Relaxed structures: P42/mnm RuO2(101) on P63/mmc Be(10-10)

2 cells of RuO2(101) on 6 of Be(10-10), with [010] along [1-210]; the film is strained by +1.2% and −1.5% in the plane and +0.1% along its normal. The learned potential PET-MAD placed the film on the substrate, for up to three pairs of terminations. DFT then relaxed up to 6 Å on each side of the interface, with the rest of the substrate held and the rest of the film rigid, and the same atoms of each slab alone.

The interface (72 Be, 40 O and 20 Ru atoms), relaxed in r2SCAN+rVV10:
132
Lattice="4.5228 0 0 0 10.7226 0 0 0 38.4" pbc="T T F"
Be 1.124 2.684 7.69
Be 3.386 2.684 7.69
Be 1.124 6.259 7.69
Be 3.386 6.259 7.69
Be 1.124 9.833 7.69
Be 3.386 9.833 7.69
Be 2.257 0.896 8.236
Be 4.519 0.896 8.236
Be 2.257 4.471 8.236
Be 4.519 4.471 8.236
Be 2.257 8.045 8.236
Be 4.519 8.045 8.236
Be 2.26 2.681 9.592
Be 4.521 2.681 9.592
Be 2.26 6.255 9.592
Be 4.521 6.255 9.592
Be 2.26 9.829 9.592
Be 4.521 9.829 9.592
Be 1.132 0.894 10.188
Be 3.393 0.894 10.188
Be 1.132 4.468 10.188
Be 3.393 4.468 10.188
Be 1.132 8.042 10.188
Be 3.393 8.042 10.188
Be 1.13 2.681 11.521
Be 3.392 2.681 11.521
Be 1.13 6.255 11.521
Be 3.392 6.255 11.521
Be 1.13 9.829 11.521
Be 3.392 9.829 11.521
Be 0 0.894 12.137
Be 2.261 0.894 12.137
Be 0 4.468 12.137
Be 2.261 4.468 12.137
Be 0 8.042 12.137
Be 2.261 8.042 12.137
Be 0 2.681 13.443
Be 2.261 2.681 13.443
Be 0 6.255 13.443
Be 2.261 6.255 13.443
Be 0 9.829 13.443
Be 2.261 9.829 13.443
Be 3.407 0.886 14.049
Be 1.117 0.894 14.064
Be 1.138 4.481 14.11
Be 3.391 4.481 14.112
Be 1.134 8.025 14.066
Be 3.378 8.035 14.063
Be 3.408 2.67 15.375
Be 3.377 6.273 15.434
Be 1.147 9.818 15.383
Be 3.399 9.807 15.39
Be 1.151 2.677 15.451
Be 1.133 6.258 15.485
Be 2.274 0.879 15.902
Be 4.516 8.023 15.909
Be 4.506 0.86 16.03
Be 4.505 4.495 16.032
Be 2.305 4.452 16.098
Be 2.228 8.068 16.052
Be 2.38 2.516 17.228
Be 2.293 9.919 17.232
Be 0.154 9.721 17.336
Be 4.482 2.628 17.396
Be 4.397 6.325 17.464
Be 1.254 0.907 17.908
Be 1.18 4.125 17.859
Be 2.231 6.248 17.892
Be 3.358 8.274 17.868
Be 3.466 0.763 18.022
Be 3.202 4.311 18.267
O 0.854 6.522 18.717
O 0.081 8.883 18.755
O 0.001 3.688 18.856
O 0.227 0.925 19.056
Be 1.456 7.977 19.095
Ru 3.636 7.267 19.729
Ru 1.411 10.192 19.757
Ru 3.414 2.147 19.869
Ru 1.474 4.822 19.86
O 2.11 8.365 20.464
O 2.668 0.558 20.657
O 2.105 3.224 20.679
O 2.811 5.825 20.674
O 0.442 9.955 21.549
O 4.411 1.945 21.622
O 4.461 7.289 21.632
O 0.443 4.62 21.688
Ru 3.581 0.324 22.382
Ru 1.289 3.028 22.426
Ru 3.585 5.711 22.43
Ru 1.304 8.368 22.391
O 2.183 1.417 23.184
O 2.689 4.106 23.206
O 2.184 6.794 23.205
O 2.707 9.452 23.152
O 4.466 0.147 24.153
O 0.417 2.83 24.186
O 4.457 5.518 24.192
O 0.434 8.209 24.154
Ru 1.309 1.251 24.957
Ru 3.572 3.931 24.957
Ru 1.309 6.613 24.957
Ru 3.572 9.293 24.957
O 2.665 2.381 25.755
O 2.218 5.063 25.757
O 2.665 7.742 25.755
O 2.218 10.424 25.757
O 0.433 1.078 26.715
O 4.452 3.757 26.714
O 0.433 6.439 26.715
O 4.452 9.118 26.714
Ru 3.588 2.176 27.516
Ru 1.293 4.858 27.517
Ru 3.588 7.538 27.516
Ru 1.293 10.219 27.517
O 2.705 0.583 28.274
O 2.18 3.265 28.276
O 2.705 5.944 28.274
O 2.18 8.626 28.276
O 4.475 2.006 29.277
O 0.408 4.687 29.28
O 4.475 7.368 29.277
O 0.408 10.049 29.28
Ru 3.463 0.386 30.027
Ru 1.419 3.067 30.03
Ru 3.463 5.747 30.027
Ru 1.419 8.428 30.03
O 2.245 1.579 30.763
O 2.634 4.259 30.762
O 2.245 6.94 30.763
O 2.634 9.62 30.762

The strained slab of P42/mnm RuO2(101) alone (40 O and 20 Ru atoms), relaxed in r2SCAN+rVV10:
60
Lattice="4.5228 0 0 0 10.7226 0 0 0 25.6" pbc="T T F"
O 0.39 0.971 7.007
O 4.52 3.652 7.007
O 0.39 6.333 7.007
O 4.52 9.013 7.007
Ru 3.699 2.16 7.737
Ru 1.21 4.841 7.737
Ru 3.699 7.521 7.737
Ru 1.21 10.202 7.737
O 2.693 0.518 8.478
O 2.215 3.197 8.477
O 2.693 5.879 8.478
O 2.215 8.559 8.477
O 4.453 1.923 9.489
O 0.457 4.604 9.49
O 4.453 7.284 9.489
O 0.457 9.965 9.49
Ru 3.571 0.33 10.242
Ru 1.337 3.01 10.241
Ru 3.571 5.691 10.242
Ru 1.337 8.372 10.241
O 2.19 1.409 11.033
O 2.718 4.089 11.033
O 2.19 6.77 11.033
O 2.718 9.451 11.033
O 4.466 0.147 12.015
O 0.442 2.828 12.014
O 4.466 5.509 12.015
O 0.442 8.189 12.014
Ru 1.323 1.239 12.799
Ru 3.586 3.919 12.8
Ru 1.323 6.6 12.799
Ru 3.586 9.28 12.8
O 2.679 2.368 13.598
O 2.232 5.05 13.599
O 2.679 7.729 13.598
O 2.232 10.412 13.599
O 0.446 1.066 14.558
O 4.465 3.744 14.556
O 0.446 6.427 14.558
O 4.465 9.105 14.556
Ru 3.601 2.164 15.358
Ru 1.307 4.845 15.359
Ru 3.601 7.525 15.358
Ru 1.307 10.207 15.359
O 2.719 0.57 16.116
O 2.193 3.252 16.119
O 2.719 5.931 16.116
O 2.193 8.613 16.119
O 4.489 1.994 17.12
O 0.422 4.675 17.122
O 4.489 7.355 17.12
O 0.422 10.036 17.122
Ru 3.476 0.373 17.869
Ru 1.433 3.054 17.872
Ru 3.476 5.734 17.869
Ru 1.433 8.415 17.872
O 2.259 1.566 18.605
O 2.648 4.246 18.604
O 2.259 6.928 18.605
O 2.648 9.608 18.604
